Relaxed point defects in CuSSr2F3 (P4/nmm)

Each is one defect in a periodic cell, named by the atoms that it adds and removes. Nearby atoms may have rearranged, and its site needn't be the most stable one. Unless it was free, the lattice is the bulk crystal's, which may come from another functional.

One F vacancy (Cu16F47S16Sr32, charge +1), loosely relaxed in r2SCAN:
111
Lattice="8.0158 8.0158 0 -8.0158 8.0158 0 0 0 14.3901" pbc="T T T"
Cu -0.979 1 0.006
Cu -1.001 5.008 0.005
Cu -1.019 9.017 0.004
Cu 3.007 9.017 0.005
Cu -1.001 13.024 0.005
S -2.999 4.997 1.352
S 0.996 5.017 1.352
S 5.017 5.017 1.352
S -6.978 9.013 1.41
S -3.036 9.016 1.409
S 0.987 9.015 1.367
S 5.027 9.015 1.367
S 0.996 13.012 1.353
Sr 3.007 3.139 2.656
Sr -5.009 6.875 2.655
Sr -0.982 2.996 2.814
Sr -1.02 7.019 2.815
Sr 3.008 7.038 2.805
Sr -1.018 11.013 2.813
Sr 3.007 10.992 2.804
Sr -0.984 15.034 2.813
F 3.007 5.032 4.234
F 3.008 12.998 4.233
F 1.158 2.892 4.267
F -2.991 3.003 4.259
F -1.001 5.008 4.262
F 0.99 7.012 4.26
F 5.024 7.012 4.26
F -6.862 7.117 4.265
F -3.161 7.123 4.267
F -0.998 9.017 4.281
F 3.007 9.015 4.267
F 7.011 9.014 4.282
F -3.156 10.913 4.267
F 0.991 11.019 4.259
F -1 13.024 4.263
Sr -3.017 5.019 5.712
Sr 1.015 4.996 5.712
Sr 4.999 4.998 5.712
Sr 1.028 9.016 5.731
Sr 4.985 9.017 5.731
Sr 1.016 13.032 5.712
Sr 0.892 1 5.808
Sr -2.893 9.015 5.808
F -5.009 9.016 7.023
F -3.013 3.024 7.185
F 0.979 3 7.209
F -5.01 5.025 7.181
F -1.001 5.008 7.181
F 3.009 4.99 7.181
F -2.982 7.016 7.209
F 1.012 6.991 7.185
F 5.004 6.993 7.186
F -0.957 9.014 7.228
F 3.007 9.016 7.207
F 6.971 9.017 7.228
F -2.981 11.014 7.209
F 1.01 11.038 7.186
F -1.001 13.024 7.181
F 0.979 15.032 7.208
Sr -1.024 3.021 8.689
Sr 3.007 3.006 8.653
Sr -5.009 7.01 8.653
Sr -0.978 6.995 8.688
Sr 3.008 7.007 8.671
Sr 6.993 6.997 8.689
Sr -0.978 11.034 8.688
Sr 3.007 11.025 8.67
F -3.015 3.014 10.139
F 1.006 3.005 10.121
F -5.01 5.024 10.122
F -1.001 5.008 10.149
F 3.008 4.993 10.122
F -7.009 7.012 10.121
F -3.009 7.012 10.122
F 1.013 7.002 10.139
F 5.003 7.004 10.14
F -5.009 9.016 10.074
F -0.998 9.014 10.13
F 3.007 9.016 10.126
F 7.012 9.017 10.129
F -3.008 11.021 10.12
F 1.012 11.028 10.14
F -1.001 13.024 10.148
Sr -3.011 5.014 11.586
Sr 1.01 5.001 11.587
Sr -7.008 9.016 11.563
Sr -3.01 9.017 11.563
Sr 1.006 9.015 11.577
Sr 5.009 9.017 11.576
Sr -3.01 13.018 11.587
Sr 1.009 13.029 11.586
S -0.997 3.001 13.045
S -1.003 7.016 13.045
S 3.007 7.027 13.034
S 7.017 7.015 13.044
S -1.005 11.017 13.045
S 3.006 11.007 13.033
S 3.008 3.008 13.067
S -5.009 7.009 13.069
Cu 0.979 2.976 14.373
Cu 3.006 5.067 14.366
Cu -2.977 7.033 14.372
Cu 1.001 7.03 14.383
Cu 5.012 7.031 14.383
Cu -5.006 9.019 14.388
Cu -2.979 10.995 14.372
Cu 1.001 10.998 14.381
Cu 5.012 10.999 14.381
Cu 3.006 12.967 14.365
Cu 0.974 15.046 14.373

One F vacancy (Cu16F47S16Sr32, charge -1), relaxed in r2SCAN:
111
Lattice="8.0158 8.0158 0 -8.0158 8.0158 0 0 0 14.3901" pbc="T T T"
Cu -0.975 1.001 0.008
Cu -5.008 5.014 0.009
Cu -0.999 5.009 0.006
Cu 3.007 5.005 0.008
Cu -5.007 9.021 0.011
Cu -1.013 9.017 0.005
Cu 3.008 9.017 0.001
Cu -1 13.025 0.006
S -2.998 5.003 1.343
S 0.999 5.011 1.344
S -2.999 9.016 1.349
S 1.012 9.016 1.346
S 5.007 9.017 1.344
S -2.998 13.028 1.343
S 0.998 13.02 1.344
S -7.011 9.016 1.356
Sr -1.006 3.008 2.803
Sr -0.994 7.008 2.803
Sr 3.008 6.996 2.803
Sr -0.995 11.023 2.802
Sr 3.008 11.034 2.803
Sr -1.005 15.024 2.804
Sr -5.009 7.024 2.853
Sr -5.009 11.007 2.855
F -0.99 9.014 4.248
F 7.006 9.016 4.249
F 0.952 3.03 4.254
F -1 5.007 4.259
F 3.007 5.024 4.278
F -2.952 6.984 4.253
F 1.009 7.01 4.258
F 5.007 7.01 4.258
F 3.008 9.015 4.254
F -2.952 11.043 4.253
F 1.009 11.019 4.258
F 5.007 11.019 4.258
F -1 13.023 4.259
F 3.008 13.007 4.278
F 0.953 15.002 4.255
Sr -3.003 5.015 5.721
Sr 1.002 4.999 5.722
Sr -6.988 9.015 5.706
Sr -3.03 9.014 5.704
Sr 0.994 9.014 5.715
Sr 5.021 9.014 5.715
Sr -3.003 13.014 5.721
Sr 1.003 13.031 5.722
F 0.997 3.008 7.205
F -1 5.006 7.198
F 3.007 5.017 7.206
F -3.001 7.005 7.205
F 1.007 7.01 7.193
F 5.006 7.01 7.194
F -0.983 9.014 7.207
F 3.007 9.015 7.189
F 6.997 9.016 7.207
F -3.001 11.024 7.205
F 1.007 11.019 7.193
F 5.006 11.019 7.194
F -1 13.023 7.198
F 3.007 13.013 7.206
F 0.998 15.022 7.205
F -5.009 9.015 7.272
Sr -0.999 3 8.661
Sr -5.009 7.011 8.668
Sr -1.004 7.015 8.66
Sr 3.006 7.014 8.665
Sr 7.017 7.016 8.661
Sr -5.009 11.02 8.668
Sr -1.004 11.015 8.661
Sr 3.006 11.016 8.665
F 1 3.006 10.128
F -1.003 5.008 10.119
F 3.006 5.015 10.13
F -3.004 7.009 10.128
F 1.004 7.014 10.121
F 5.008 7.014 10.122
F -5.01 9.015 10.146
F -1 9.015 10.126
F 3.006 9.016 10.126
F 7.012 9.016 10.127
F -3.003 11.022 10.129
F 1.004 11.018 10.121
F 5.008 11.018 10.122
F -1.002 13.023 10.119
F 3.006 13.016 10.13
F 1.001 15.026 10.129
Sr -3.005 5.008 11.582
Sr 1 5.009 11.582
Sr -7.013 9.016 11.583
Sr -3.007 9.016 11.583
Sr 1.001 9.016 11.582
Sr 5.011 9.017 11.584
Sr -3.004 13.025 11.582
Sr 1 13.024 11.582
S -1.009 3.007 13.005
S 3.006 3.01 13.022
S -5.01 7.008 13.024
S -0.995 7.012 13.005
S 3.006 7.013 13.028
S 7.007 7.011 13.005
S -0.995 11.021 13.005
S 3.006 11.02 13.028
Cu -2.993 3.005 14.383
Cu 0.996 3 14.387
Cu -3.001 7.014 14.386
Cu 0.989 7.011 14.384
Cu 5.022 7.013 14.383
Cu -3.001 11.018 14.387
Cu 0.99 11.022 14.384
Cu 0.996 15.031 14.387

One S vacancy (Cu16F48S15Sr32, charge +2), relaxed in r2SCAN:
111
Lattice="8.0158 8.0158 0 -8.0158 8.0158 0 0 0 14.3901" pbc="T T T"
Cu -1.01 5.133 0.007
Cu 3.017 5.131 0.006
Cu 1.002 7.014 -0.001
Cu -1.016 9.018 0.01
Cu 3.017 9.017 0.009
Cu 1.001 11.018 -0.001
Cu -1.013 12.904 0.006
Cu 3.016 12.903 0.007
S 1.001 9.017 1.338
S -3.006 5.009 1.355
S 1.002 5.036 1.443
S 5.01 5.009 1.355
S -2.98 9.017 1.447
S 4.983 9.016 1.447
S 1.001 12.998 1.442
Sr -1.084 3.086 2.834
Sr 3.088 3.087 2.835
Sr -4.928 6.932 2.835
Sr 6.931 6.931 2.835
Sr -0.99 7.026 2.867
Sr 2.993 7.027 2.867
Sr -0.989 11.007 2.868
Sr 2.993 11.007 2.868
F -0.973 1.001 4.134
F 1.002 2.975 4.132
F -7.014 7.044 4.131
F -5.04 9.017 4.134
F -3.011 3.015 4.284
F -5.001 5.004 4.284
F -1.012 5.014 4.284
F 3.016 5.015 4.284
F -3.001 7.003 4.285
F 1.002 7.013 4.279
F 5.003 7.003 4.285
F -1.002 9.017 4.28
F 3.006 9.017 4.281
F -3 11.031 4.285
F 1.002 11.021 4.279
F -1.012 13.019 4.284
Sr 1.002 1.001 5.681
Sr 1.002 4.994 5.727
Sr -3.021 9.017 5.728
Sr 5.024 9.016 5.728
Sr 1.001 13.04 5.727
Sr -3.006 5.009 5.77
Sr 5.01 5.009 5.77
Sr 1.002 9.017 5.758
F -0.984 1 7.167
F -2.994 2.996 7.204
F 1.002 2.987 7.166
F -5.02 5.021 7.204
F -0.993 4.997 7.204
F 2.997 4.997 7.204
F -7.015 7.032 7.166
F -3.019 7.022 7.205
F 1.002 6.997 7.191
F 5.021 7.022 7.205
F -5.029 9.018 7.167
F -1.018 9.017 7.192
F 3.022 9.017 7.192
F -3.019 11.012 7.204
F 1.001 11.038 7.191
F -0.993 13.037 7.205
Sr -1.006 7.01 8.645
Sr 3.009 7.009 8.645
Sr -1.007 11.025 8.644
Sr 3.009 11.025 8.644
Sr -0.989 2.992 8.656
Sr 2.993 2.993 8.656
Sr -5.024 7.026 8.656
Sr 7.025 7.025 8.656
F -2.996 3.014 10.138
F -5.002 5.02 10.14
F -1.011 4.998 10.14
F 3.014 4.998 10.14
F -3.017 7.004 10.138
F 1.002 7.022 10.11
F 5.02 7.004 10.139
F -0.994 9.017 10.111
F 2.997 9.017 10.111
F -3.018 11.03 10.139
F 1.001 11.012 10.11
F -1.011 13.036 10.14
F -0.997 1.001 10.151
F 1.002 3.001 10.152
F -7.015 7.018 10.152
F -5.017 9.017 10.152
Sr 1.001 5.043 11.499
Sr -2.975 9.017 11.498
Sr 1.001 9.017 11.542
Sr 4.978 9.017 11.498
Sr 1.001 12.991 11.499
Sr 1 1.001 11.601
Sr -3.006 5.009 11.557
Sr 5.009 5.009 11.557
S -0.991 7.027 13.009
S 2.995 7.026 13.009
S -0.991 11.008 13.009
S 2.993 11.008 13.008
S -0.967 2.97 13.17
S 2.969 2.969 13.168
S -5.046 7.049 13.169
S 7.05 7.05 13.168
Cu 1.002 3.45 14.224
Cu -4.57 9.017 14.238
Cu 6.573 9.018 14.237
Cu 1.002 14.585 14.225
Cu -2.902 6.995 14.375
Cu 4.907 6.996 14.373
Cu -2.901 11.038 14.375
Cu 4.898 11.034 14.38

One S vacancy (Cu16F48S15Sr32, charge -2), loosely relaxed in r2SCAN:
111
Lattice="8.0158 8.0158 0 -8.0158 8.0158 0 0 0 14.3901" pbc="T T T"
Cu -4.946 9.024 0.244
Cu 6.928 9.007 0.254
Cu 0.986 2.146 0.675
Cu -7.02 7.858 0.683
S 1 4.809 1.271
S -3.005 5.017 1.347
S 5.007 5.008 1.343
S 1.003 13.24 1.266
S -2.816 9.018 1.366
S 1.004 9.021 1.353
S 4.818 9.021 1.369
Sr -1.063 2.982 2.778
Sr -4.957 7.04 2.771
Sr -0.986 6.996 2.757
Sr 2.987 6.995 2.758
Sr 6.951 7.036 2.78
Sr -4.959 10.996 2.77
Sr -0.989 11.04 2.757
Sr 2.985 11.041 2.758
F 0.999 2.97 4.233
F -7.018 7.048 4.234
F 1 6.992 4.244
F 0.998 11.044 4.244
F -5.014 5.021 4.259
F -1.004 5.002 4.26
F 3.003 4.999 4.259
F -2.969 7.013 4.266
F 4.963 7.015 4.271
F -5.002 9.017 4.267
F -0.987 9.017 4.257
F 2.986 9.019 4.258
F 6.997 9.018 4.271
F -2.97 11.019 4.266
F 4.964 11.022 4.27
F -1.005 13.031 4.261
Sr 0.999 1.001 5.71
Sr -3.008 5.01 5.715
Sr 1 4.982 5.693
Sr 5.007 5.008 5.712
Sr -2.995 9.016 5.709
Sr 0.999 9.017 5.687
Sr 4.993 9.018 5.713
Sr 0.999 13.052 5.693
F -3.004 3.004 7.186
F 1.003 2.996 7.192
F -5.017 5.023 7.182
F -0.996 4.994 7.182
F 3 4.995 7.183
F -7.014 7.022 7.192
F -3.009 7.015 7.184
F 1.003 7.005 7.155
F 5.011 7.014 7.184
F -5.009 9.016 7.187
F -0.991 9.016 7.18
F 2.991 9.017 7.182
F 7.011 9.016 7.187
F -3.009 11.018 7.183
F 1.002 11.029 7.155
F -0.999 13.038 7.182
Sr -0.989 2.988 8.698
Sr -5.021 7.026 8.698
Sr -0.987 7.007 8.655
Sr 2.993 7.009 8.658
Sr 7.025 7.028 8.698
Sr -5.021 11.005 8.699
Sr -0.988 11.025 8.656
Sr 2.993 11.026 8.658
F -0.984 1 10.141
F -0.975 5.013 10.086
F 2.984 5.014 10.085
F -2.978 7.019 10.057
F 1.003 7.001 10.116
F 4.985 7.022 10.059
F -5.025 9.015 10.139
F -0.984 9.015 10.1
F 2.991 9.017 10.103
F -2.978 11.012 10.056
F 1.003 11.032 10.115
F 4.987 11.011 10.061
F -0.977 13.019 10.085
F 2.984 13.018 10.086
F 1.004 2.97 10.156
F -7.013 7.045 10.156
Sr -3.002 5.008 11.55
Sr 1.005 4.957 11.631
Sr -3.008 9.017 11.585
Sr 1.003 9.017 11.584
Sr 5.017 9.016 11.59
Sr -3.004 13.024 11.55
Sr 1.005 13.073 11.632
Sr -7.01 9.016 11.791
S -1.134 3.039 12.922
S -4.866 6.974 12.914
S 6.877 6.982 12.919
S -4.865 11.052 12.915
S -0.966 7.005 13.018
S 2.977 7.003 13.02
S -0.968 11.032 13.02
S 2.98 11.029 13.02
Cu -3.017 7.07 14.345
Cu -0.929 9.018 14.35
Cu 1.005 11.09 14.349
Cu 3.004 4.947 14.355
Cu -1.005 4.957 14.36
Cu -5.002 5.058 14.358
Cu 1.005 6.944 14.352
Cu 5.024 7.052 14.354
Cu 2.94 9.017 14.352
Cu -3.016 10.978 14.35
Cu 5.033 10.995 14.359
Cu -1.003 13.084 14.36

One S vacancy (Cu16F48S15Sr32, charge +1, atomic moments summing to 0.5 μB), loosely relaxed in r2SCAN:
111
Lattice="8.0158 8.0158 0 -8.0158 8.0158 0 0 0 14.3901" pbc="T T T"
Cu -1 5.07 0.007
Cu 3.003 5.071 0.007
Cu 1.002 6.988 0
Cu -1.037 9.017 0.004
Cu 3.04 9.017 0.004
Cu 1.002 11.047 0
Cu -1 12.964 0.006
Cu 3.003 12.964 0.006
S 1.002 4.942 1.342
S -3.069 9.017 1.344
S 1.001 9.017 1.327
S 5.073 9.018 1.344
S 1.002 13.093 1.341
S -3.006 5.009 1.355
S 5.009 5.01 1.355
Sr -1.047 3.049 2.799
Sr 3.051 3.049 2.798
Sr -4.966 6.97 2.799
Sr -1.002 7.015 2.815
Sr 3.005 7.015 2.814
Sr 6.968 6.97 2.798
Sr -1.001 11.02 2.814
Sr 3.005 11.02 2.814
F -0.981 1.001 4.189
F 1.002 2.984 4.189
F -7.015 7.034 4.189
F 1.002 7.012 4.25
F -5.032 9.018 4.189
F 1.002 11.023 4.25
F -1.006 5.014 4.265
F 3.009 5.014 4.265
F -3.002 7.009 4.265
F 5.005 7.01 4.265
F -1.003 9.017 4.251
F 3.007 9.017 4.251
F -3.001 11.025 4.265
F 5.005 11.025 4.265
F -1.006 13.021 4.265
F 3.009 13.021 4.265
Sr 1.001 1.001 5.702
Sr -3.006 5.009 5.743
Sr 1.001 5.003 5.718
Sr 5.009 5.01 5.742
Sr -3.012 9.016 5.717
Sr 1.002 9.017 5.729
Sr 5.015 9.017 5.717
Sr 1.002 13.031 5.718
F -0.996 1.001 7.179
F 1.001 2.998 7.179
F -0.998 5.006 7.199
F 3.001 5.006 7.199
F -7.014 7.02 7.179
F -3.009 7.018 7.2
F 1.001 7.008 7.192
F 5.011 7.018 7.2
F -5.017 9.017 7.18
F -1.008 9.017 7.193
F 3.011 9.017 7.193
F -3.009 11.016 7.2
F 1.001 11.026 7.192
F 5.011 11.016 7.2
F -0.998 13.027 7.199
F 3.001 13.027 7.199
Sr -1.001 3.005 8.663
Sr 3.003 3.004 8.663
Sr -5.012 7.013 8.663
Sr -1.004 7.01 8.668
Sr 3.006 7.01 8.668
Sr 7.015 7.014 8.663
Sr -1.003 11.023 8.668
Sr 3.006 11.023 8.668
F -2.999 3.006 10.145
F 1.001 3.006 10.136
F -5.01 5.017 10.147
F -1.004 5.001 10.147
F 3.007 5.001 10.147
F -3.014 7.011 10.145
F 1.002 7.009 10.134
F 5.017 7.01 10.144
F -5.01 9.017 10.135
F -1.006 9.017 10.133
F 3.008 9.017 10.133
F 7.012 9.017 10.136
F -3.015 11.024 10.144
F 1.001 11.025 10.134
F -1.004 13.033 10.146
F 1.001 15.028 10.136
Sr 1.002 1.001 11.574
Sr -3.007 5.009 11.578
Sr 1.001 5.009 11.579
Sr 5.01 5.009 11.58
Sr -3.006 9.018 11.575
Sr 1.002 9.017 11.573
Sr 5.008 9.016 11.575
Sr 1.001 13.025 11.579
S -0.993 7.02 13.025
S 2.996 7.019 13.025
S -0.993 11.014 13.025
S 2.996 11.014 13.025
S -0.987 2.993 13.118
S 2.99 2.993 13.118
S -5.026 7.025 13.118
S -0.987 15.041 13.118
Cu -0.903 1.001 14.36
Cu 1.001 2.885 14.37
Cu -2.948 7.016 14.367
Cu 4.951 7.016 14.367
Cu -7.014 7.131 14.37
Cu -5.109 9.017 14.36
Cu -2.948 11.019 14.367
Cu 4.952 11.019 14.367

One S vacancy (Cu16F48S15Sr32, charge -1, atomic moments summing to 0.5 μB), loosely relaxed in r2SCAN:
111
Lattice="8.0158 8.0158 0 -8.0158 8.0158 0 0 0 14.3901" pbc="T T T"
Cu -4.941 9.016 0.129
Cu 6.936 9.008 0.138
Cu 0.996 2.233 0.38
Cu -7.015 7.772 0.376
S 1.002 4.889 1.293
S 1.002 13.165 1.285
S -3.005 5.01 1.352
S -2.893 9.017 1.375
S 0.999 9.02 1.35
S 4.888 9.017 1.374
S -3.006 13.024 1.352
Sr -1.041 2.998 2.759
Sr -4.974 7.022 2.759
Sr -0.988 7.002 2.773
Sr 2.992 7.003 2.773
Sr 6.974 7.022 2.76
Sr -4.973 11.014 2.757
Sr -0.991 11.032 2.772
Sr 2.992 11.034 2.772
F -1.001 1.003 4.23
F 1.002 2.973 4.204
F -5.012 5.021 4.248
F -1.001 4.999 4.249
F 3.006 4.999 4.248
F -7.016 7.046 4.206
F 1.002 7 4.245
F -5.014 9.017 4.229
F 1 11.036 4.243
F -1.002 13.035 4.248
F -2.987 7.011 4.253
F 4.989 7.014 4.254
F -0.99 9.017 4.251
F 2.993 9.019 4.251
F -2.988 11.021 4.252
F 4.989 11.023 4.253
Sr 1.001 1.002 5.701
Sr -3.006 5.009 5.709
Sr 1.002 4.988 5.69
Sr 5.009 5.01 5.708
Sr -3.001 9.016 5.701
Sr 1.002 9.018 5.7
Sr 5.003 9.019 5.702
Sr 1.001 13.046 5.692
F -3.006 3.005 7.188
F 1.002 2.999 7.183
F -5.014 5.018 7.186
F -0.997 5 7.186
F 3.002 5.001 7.186
F -7.014 7.02 7.184
F -3.005 7.014 7.187
F 1.003 7.003 7.171
F 5.009 7.014 7.187
F -5.009 9.017 7.181
F -0.998 9.016 7.187
F 3 9.018 7.188
F 7.012 9.017 7.181
F -3.005 11.02 7.187
F 1.002 11.031 7.172
F -0.999 13.032 7.186
Sr -0.997 2.998 8.683
Sr -5.014 7.02 8.683
Sr -0.992 7.006 8.671
Sr 2.997 7.009 8.671
Sr 7.018 7.02 8.683
Sr -5.015 11.014 8.683
Sr -0.993 11.025 8.671
Sr 2.997 11.027 8.672
F -0.992 1.001 10.135
F 1.003 2.989 10.145
F -0.989 5.004 10.125
F 2.995 5.006 10.124
F -7.014 7.028 10.145
F -2.994 7.013 10.101
F 1.003 6.997 10.136
F 4.998 7.013 10.101
F -5.018 9.017 10.134
F -0.992 9.016 10.119
F 2.998 9.018 10.12
F -2.994 11.021 10.1
F 1.002 11.037 10.136
F 4.999 11.02 10.103
F -0.99 13.028 10.124
F 2.995 13.029 10.124
Sr -3.004 5.009 11.586
Sr 1.003 4.97 11.637
Sr -3.011 9.018 11.591
Sr 1.002 9.017 11.591
Sr 5.016 9.017 11.593
Sr -3.005 13.024 11.587
Sr 1.002 13.063 11.637
Sr -7.012 9.016 11.677
S -1.066 3.005 13.02
S -4.935 7.01 13.01
S -0.983 7.012 13.026
S 2.986 7.011 13.025
S 6.941 7.01 13.014
S -4.938 11.027 13.012
S -0.982 11.022 13.027
S 2.988 11.023 13.026
Cu -5.003 5.029 14.386
Cu -1.008 4.989 14.386
Cu 3.01 4.988 14.387
Cu -2.991 7.036 14.36
Cu 1.002 6.967 14.376
Cu 4.991 7.028 14.361
Cu -0.971 9.016 14.381
Cu 2.963 9.015 14.378
Cu -2.991 10.998 14.359
Cu 4.995 11.001 14.36
Cu 1.003 11.067 14.376
Cu -1.009 13.044 14.387

One Sr vacancy (Cu16F48S16Sr31, charge -2), relaxed in r2SCAN:
111
Lattice="8.0158 8.0158 0 -8.0158 8.0158 0 0 0 14.3901" pbc="T T T"
Cu -1.007 5.038 0.008
Cu 3.014 5.043 0.01
Cu -1.021 9.019 0.007
Cu 3.026 9.02 0.008
Cu -1.011 13.001 0.007
Cu 3.016 13.002 0.007
S -3.006 5.012 1.423
S 1.003 5.021 1.383
S 5.011 5.012 1.423
S -7.012 9.015 1.398
S -3.001 9.019 1.375
S 1.002 9.02 1.372
S 5.007 9.02 1.375
S 1.003 13.012 1.386
Sr -1.002 3.009 2.776
Sr 3.007 3.009 2.775
Sr -5.008 7.014 2.778
Sr -0.997 7.019 2.806
Sr 3.003 7.019 2.805
Sr 7.013 7.013 2.779
Sr -0.998 11.02 2.805
Sr 3.004 11.019 2.806
F 1.003 3.022 4.238
F -4.995 9.019 4.239
F 7.001 9.02 4.24
F 1.003 15.017 4.239
F -3.005 3.007 4.269
F -5.01 5.01 4.271
F -1 5.012 4.271
F 3.005 5.012 4.271
F -3.004 7.016 4.269
F 1.003 7.026 4.284
F 5.01 7.017 4.27
F -0.992 9.02 4.282
F 2.997 9.019 4.282
F -3.006 11.022 4.269
F 1.002 11.014 4.282
F -1 13.026 4.272
Sr 1.002 1.004 5.679
Sr -3.005 5.011 5.726
Sr 1.002 5.011 5.726
Sr 5.01 5.012 5.724
Sr -3.006 9.019 5.724
Sr 1.003 9.02 5.749
Sr 5.011 9.02 5.724
Sr 1.004 13.027 5.726
F -0.994 1.004 7.123
F 1.002 2.999 7.122
F -7.013 7.024 7.122
F -5.017 9.019 7.123
F -1.003 5.026 7.189
F 3.007 5.026 7.188
F -2.991 7.015 7.188
F 1.003 7.018 7.215
F 4.996 7.015 7.188
F -1.001 9.021 7.215
F 3.006 9.02 7.215
F -2.992 11.024 7.188
F 1.002 11.022 7.215
F 4.997 11.024 7.188
F -1.003 13.013 7.188
F 3.008 13.013 7.189
Sr -0.985 2.993 8.676
Sr 2.99 2.995 8.674
Sr -5.025 7.03 8.676
Sr -1.01 7.007 8.705
Sr 3.015 7.006 8.706
Sr 7.029 7.03 8.674
Sr -1.011 11.034 8.707
Sr 3.015 11.033 8.705
F 1.004 3.203 9.947
F -4.816 9.021 9.948
F 6.821 9.017 9.948
F 1 14.835 9.947
F -3.015 3.038 10.15
F -4.978 5.001 10.152
F -1.033 5.023 10.151
F 3.039 5.022 10.152
F -2.996 6.986 10.15
F 1.003 7 10.151
F 5.002 6.984 10.15
F -1.02 9.021 10.153
F 3.024 9.019 10.153
F 1.002 11.039 10.151
F -2.998 11.055 10.151
F -1.034 13.018 10.152
Sr 1.003 4.905 11.579
Sr -3.005 5.012 11.611
Sr 5.01 5.012 11.613
Sr -3.115 9.021 11.582
Sr 1.002 9.02 11.594
Sr 5.119 9.02 11.581
Sr 1.001 13.134 11.58
S -0.989 7.029 13.045
S 2.993 7.03 13.046
S -0.988 11.012 13.047
S 2.993 11.013 13.045
S -1.043 3.053 13.098
S 3.049 3.056 13.099
S -4.971 6.974 13.098
S -1.041 14.988 13.097
Cu -0.923 1.001 14.323
Cu 1.006 2.874 14.269
Cu -7.013 7.097 14.31
Cu -5.087 9.017 14.323
Cu -2.974 7 14.38
Cu 1.002 6.985 14.386
Cu 4.979 6.999 14.381
Cu -2.972 11.033 14.382
Cu 1.002 11.048 14.385
Cu 4.978 11.035 14.381

One Cu vacancy (Cu15F48S16Sr32, charge -1), relaxed in r2SCAN:
111
Lattice="8.0158 8.0158 0 -8.0158 8.0158 0 0 0 14.3901" pbc="T T T"
Cu -1 5.008 0.003
Cu 3.01 5.04 0.003
Cu -0.983 9.016 0.009
Cu 3.003 9.018 0.004
Cu 6.972 9.017 0.015
Cu -0.998 13.027 0.002
Cu 3.01 13.002 0.002
S 0.924 1.002 1.35
S -2.998 4.998 1.359
S 0.996 5.021 1.358
S -2.934 9.016 1.361
S 1.025 9.017 1.373
S 4.98 9.019 1.375
S -2.996 13.033 1.357
S 0.995 13.015 1.359
Sr -5.012 7.05 2.727
Sr -5.009 10.985 2.726
Sr -0.997 2.994 2.789
Sr -1.008 7.023 2.79
Sr 3.007 7.005 2.801
Sr 7.018 7.024 2.788
Sr -1.007 11.011 2.788
Sr 3.006 11.03 2.8
F 1.013 2.998 4.249
F -5.01 5.032 4.241
F 3.007 4.987 4.24
F -7.006 7.02 4.249
F -3.016 7.02 4.249
F -5.011 9.017 4.247
F -3.014 11.015 4.249
F -1.002 5.009 4.263
F 1.005 7.015 4.267
F 5.008 7.015 4.269
F -0.993 9.018 4.286
F 3.006 9.017 4.273
F 7.005 9.017 4.286
F 1.004 11.019 4.268
F 5.007 11.02 4.268
F -1.001 13.025 4.263
Sr -3.008 5.018 5.704
Sr 1.005 5.002 5.703
Sr -7.009 9.017 5.706
Sr -3.011 9.017 5.706
Sr 1.001 9.017 5.724
Sr 5.011 9.017 5.725
Sr -3.008 13.018 5.704
Sr 1.005 13.033 5.704
F -0.996 1.002 7.203
F -2.999 3.01 7.193
F 1.005 3.003 7.193
F -5.01 5.014 7.185
F -1.001 5.009 7.193
F 3.006 5.004 7.186
F -7.011 7.016 7.193
F -3.009 7.016 7.193
F 0.997 7.008 7.193
F 5.016 7.008 7.194
F -5.01 9.018 7.195
F -1.007 9.018 7.201
F 3.006 9.017 7.194
F -3.009 11.019 7.193
F 0.997 11.026 7.193
F -1.002 13.025 7.193
Sr -0.993 3.004 8.684
Sr -5.009 7.015 8.679
Sr -1.011 7.015 8.681
Sr 3.006 7.012 8.663
Sr -5.01 11.019 8.681
Sr -1.01 11.02 8.682
Sr 3.007 11.024 8.662
Sr -0.993 15.03 8.683
F -0.978 1.001 10.149
F 1.01 2.995 10.139
F -1.001 5.01 10.128
F 3.007 5.019 10.103
F -7.007 7.023 10.138
F -3.013 7.023 10.136
F 1.003 7.016 10.118
F 5.01 7.016 10.118
F -5.01 9.017 10.141
F -1.025 9.018 10.148
F 3.006 9.018 10.114
F -3.012 11.013 10.137
F 1.003 11.019 10.118
F 5.01 11.019 10.119
F -1.001 13.025 10.128
F 3.006 13.016 10.102
Sr -3.02 5.015 11.598
Sr 1.016 5.005 11.599
Sr 4.997 5.006 11.6
Sr 0.997 9.017 11.586
Sr 5.014 9.017 11.587
Sr 1.017 13.031 11.599
Sr -6.974 9.017 11.664
Sr -3.044 9.017 11.657
S -1.015 3.009 13.03
S 3.01 3.084 13.038
S -5.009 6.937 13.035
S -0.99 7.01 13.03
S 3.006 7.041 13.02
S 7.002 7.01 13.03
S -0.987 11.026 13.029
S 3.006 10.997 13.021
Cu 1.038 2.973 14.383
Cu -6.979 7.048 14.382
Cu 1.006 7.018 14.386
Cu 5.006 7.016 14.388
Cu -3.043 7.055 14.381
Cu -3.034 10.964 14.376
Cu 1.006 11.017 14.387
Cu 5.006 11.018 14.387
